Relaxed structures: Fm-3m NbN(100) on P-4m2 HgCdTe2(001) [zincblende (100)]

9 cells of NbN(100) on 4 of HgCdTe2(001), with [01-1] along [010]; the film is strained by −1.3% and −1.3% in the plane and +0.7% along its normal. The learned potential PET-MAD placed the film on the substrate, for up to three pairs of terminations. DFT then relaxed up to 6 Å on each side of the interface, with the rest of the substrate held and the rest of the film rigid, and the same atoms of each slab alone.

The interface (16 Cd, 16 Hg, 54 N, 54 Nb and 32 Te atoms), relaxed in r2SCAN+rVV10:
172
Lattice="0 9.2178 0 -9.2178 0 0 0 0 50.4" pbc="T T F"
Hg 0.001 0.001 6.593
Hg -4.608 4.61 6.593
Te -4.607 1.976 6.7
Te -0.002 2.632 6.711
Te -9.216 6.585 6.7
Te -4.611 7.241 6.711
Cd -6.909 2.296 8.402
Cd -2.306 2.296 8.404
Cd -6.915 6.905 8.404
Cd -2.3 6.905 8.402
Te -6.902 4.601 10.036
Te -2.317 4.601 10.035
Te -6.925 9.21 10.035
Te -2.294 9.21 10.036
Hg -4.609 0 11.683
Hg 0 0 11.683
Hg -4.609 4.609 11.683
Hg 0 4.609 11.683
Te -4.609 2.304 13.329
Te 0 2.304 13.329
Te -4.609 6.913 13.329
Te 0 6.913 13.329
Cd -6.913 2.304 14.961
Cd -2.304 2.304 14.961
Cd -6.913 6.913 14.961
Cd -2.304 6.913 14.961
Te -6.913 0 16.593
Te -2.304 0 16.593
Te -6.913 4.609 16.593
Te -2.304 4.609 16.593
Hg -4.609 0 18.238
Hg 0 0 18.238
Hg -4.609 4.609 18.238
Hg 0 4.609 18.238
Te -4.609 2.304 19.884
Te 0 2.304 19.884
Te -4.609 6.913 19.884
Te 0 6.913 19.884
Cd -6.913 2.304 21.516
Cd -2.304 2.304 21.516
Cd -6.913 6.913 21.516
Cd -2.304 6.913 21.516
Te -6.913 0 23.148
Te -2.304 0 23.148
Te -6.913 4.609 23.148
Te -2.304 4.609 23.148
Hg -4.609 0 24.794
Hg 0 0 24.794
Hg -4.609 4.609 24.794
Hg 0 4.609 24.794
Te -9.162 6.88 26.386
Te -4.665 6.946 26.385
Te -9.135 2.334 26.486
Te -4.708 2.274 26.486
Cd -2.306 6.907 27.89
Cd -2.314 2.302 27.982
Cd -6.912 6.909 28.132
Cd -6.927 2.315 28.406
Te -5.721 4.702 29.609
Te -2.329 4.677 29.602
Te -8.106 9.122 29.61
Te -2.283 9.14 29.602
Hg -8.723 5.192 29.859
Hg -5.115 8.678 29.854
N -6.917 6.924 32.394
N -3.833 6.894 32.367
N -0.785 6.953 32.37
N -3.831 0.753 32.498
N -0.733 0.827 32.461
N -3.884 3.802 32.459
N -0.784 3.878 32.499
N -6.86 0.803 32.553
N -6.974 3.827 32.552
Nb -5.472 5.315 32.625
Nb -2.404 5.352 32.599
Nb -8.364 8.531 32.627
Nb -2.215 8.492 32.601
Nb -8.52 5.498 32.69
Nb -5.313 8.351 32.691
Nb -5.354 2.273 32.775
Nb -2.306 2.316 32.752
Nb -8.476 2.356 32.777
Nb -6.917 6.926 34.645
Nb -0.777 6.898 34.613
Nb -3.838 6.95 34.612
Nb -0.814 0.729 34.677
Nb -6.962 0.776 34.73
Nb -3.889 0.802 34.698
Nb -0.73 3.831 34.698
Nb -6.878 3.854 34.73
Nb -3.807 3.902 34.675
N -8.461 2.294 34.931
N -5.379 2.336 34.929
N -2.309 2.317 34.912
N -8.431 5.376 34.905
N -5.363 5.412 34.902
N -2.288 5.398 34.861
N -8.475 8.437 34.905
N -5.402 8.475 34.904
N -2.331 8.45 34.864
N -3.838 6.913 36.931
N -0.783 6.932 36.934
N -6.91 0.767 37.046
N -3.829 0.759 37.005
N -0.782 0.77 36.994
N -6.927 3.864 37.042
N -3.837 3.861 36.992
N -0.787 3.877 37.004
N -6.916 6.926 36.979
Nb -8.479 2.33 37.21
Nb -5.364 2.307 37.211
Nb -2.308 2.32 37.205
Nb -8.485 5.436 37.206
Nb -5.378 5.393 37.202
Nb -2.321 5.42 37.212
Nb -5.345 8.417 37.206
Nb -2.302 8.427 37.211
Nb -8.464 8.453 37.202
Nb -6.912 0.777 39.329
Nb -3.839 0.777 39.329
Nb -0.767 0.777 39.329
N -8.448 2.314 39.329
N -5.376 2.314 39.329
N -2.303 2.314 39.329
Nb -6.912 3.85 39.329
Nb -3.839 3.85 39.329
Nb -0.767 3.85 39.329
N -8.448 5.386 39.329
N -5.376 5.386 39.329
N -2.303 5.386 39.329
Nb -6.912 6.923 39.329
Nb -3.839 6.923 39.329
Nb -0.767 6.923 39.329
N -8.448 8.459 39.329
N -5.376 8.459 39.329
N -2.303 8.459 39.329
N -6.91 0.779 41.498
N -3.837 0.779 41.498
N -0.765 0.779 41.498
N -6.91 3.852 41.498
N -3.837 3.852 41.498
N -0.765 3.852 41.498
N -6.91 6.924 41.498
N -3.837 6.924 41.498
N -0.765 6.924 41.498
Nb -8.447 2.315 41.7
Nb -5.375 2.315 41.7
Nb -2.302 2.315 41.7
Nb -8.447 5.387 41.7
Nb -5.375 5.387 41.7
Nb -2.302 5.387 41.7
Nb -8.447 8.46 41.7
Nb -5.375 8.46 41.7
Nb -2.302 8.46 41.7
Nb -6.905 0.775 43.629
Nb -3.833 0.775 43.629
Nb -0.76 0.775 43.629
Nb -6.905 3.847 43.629
Nb -3.833 3.847 43.629
Nb -0.76 3.847 43.629
Nb -6.905 6.92 43.629
Nb -3.833 6.92 43.629
Nb -0.76 6.92 43.629
N -8.44 2.312 43.917
N -5.368 2.312 43.917
N -2.295 2.312 43.917
N -8.44 5.385 43.917
N -5.368 5.385 43.917
N -2.295 5.385 43.917
N -8.44 8.458 43.917
N -5.368 8.458 43.917
N -2.295 8.458 43.917

The strained slab of Fm-3m NbN(100) alone (54 N and 54 Nb atoms), relaxed in r2SCAN+rVV10:
108
Lattice="0 9.2178 0 -9.2178 0 0 0 0 25.6" pbc="T T F"
N -6.817 0.699 6.948
N -0.669 0.696 6.934
N -6.814 3.769 6.933
N -3.744 3.771 6.949
N -0.668 3.768 6.949
N -6.813 6.841 6.949
N -3.742 6.842 6.934
N -0.671 6.844 6.949
N -3.741 0.696 6.95
Nb -8.353 2.235 7.297
Nb -5.278 2.233 7.298
Nb -2.208 2.235 7.298
Nb -8.353 5.308 7.298
Nb -5.28 5.307 7.298
Nb -2.205 5.305 7.298
Nb -8.35 8.378 7.298
Nb -5.282 8.38 7.298
Nb -2.208 8.38 7.298
Nb -0.664 0.697 9.234
Nb -6.809 3.769 9.233
Nb -3.737 6.842 9.234
Nb -6.809 0.69 9.255
Nb -3.742 0.696 9.259
Nb -3.737 3.763 9.256
Nb -0.67 3.769 9.259
Nb -6.815 6.841 9.259
Nb -0.664 6.835 9.256
N -8.345 2.233 9.448
N -5.278 2.231 9.447
N -2.202 2.228 9.445
N -8.347 5.301 9.445
N -5.272 5.306 9.448
N -2.206 5.303 9.448
N -8.351 8.376 9.447
N -5.275 8.374 9.445
N -2.2 8.378 9.449
N -6.794 0.677 11.534
N -3.758 0.713 11.54
N -0.672 0.698 11.483
N -3.72 3.749 11.534
N -6.817 3.771 11.482
N -0.686 3.786 11.539
N -3.746 6.844 11.483
N -0.647 6.822 11.534
N -6.832 6.858 11.54
Nb -8.348 2.228 11.804
Nb -2.175 2.201 11.811
Nb -5.314 2.271 11.811
Nb -8.321 5.272 11.811
Nb -5.275 5.3 11.804
Nb -2.241 5.344 11.81
Nb -5.249 8.347 11.812
Nb -8.386 8.416 11.811
Nb -2.202 8.372 11.804
Nb -6.799 0.692 13.912
Nb -3.727 0.692 13.912
Nb -0.654 0.692 13.912
N -8.336 2.228 13.912
N -5.263 2.228 13.912
N -2.191 2.228 13.912
Nb -6.799 3.764 13.912
Nb -3.727 3.764 13.912
Nb -0.654 3.764 13.912
N -8.336 5.301 13.912
N -5.263 5.301 13.912
N -2.191 5.301 13.912
Nb -6.799 6.837 13.912
Nb -3.727 6.837 13.912
Nb -0.654 6.837 13.912
N -8.336 8.373 13.912
N -5.263 8.373 13.912
N -2.191 8.373 13.912
N -6.797 0.693 16.081
N -3.725 0.693 16.081
N -0.652 0.693 16.081
N -6.797 3.766 16.081
N -3.725 3.766 16.081
N -0.652 3.766 16.081
N -6.797 6.838 16.081
N -3.725 6.838 16.081
N -0.652 6.838 16.081
Nb -8.335 2.229 16.283
Nb -5.262 2.229 16.283
Nb -2.19 2.229 16.283
Nb -8.335 5.302 16.283
Nb -5.262 5.302 16.283
Nb -2.19 5.302 16.283
Nb -8.335 8.374 16.283
Nb -5.262 8.374 16.283
Nb -2.19 8.374 16.283
Nb -6.793 0.689 18.212
Nb -3.72 0.689 18.212
Nb -0.648 0.689 18.212
Nb -6.793 3.762 18.212
Nb -3.72 3.762 18.212
Nb -0.648 3.762 18.212
Nb -6.793 6.834 18.212
Nb -3.72 6.834 18.212
Nb -0.648 6.834 18.212
N -8.328 2.227 18.499
N -5.255 2.227 18.499
N -2.183 2.227 18.499
N -8.328 5.299 18.499
N -5.255 5.299 18.499
N -2.183 5.299 18.499
N -8.328 8.372 18.499
N -5.255 8.372 18.499
N -2.183 8.372 18.499
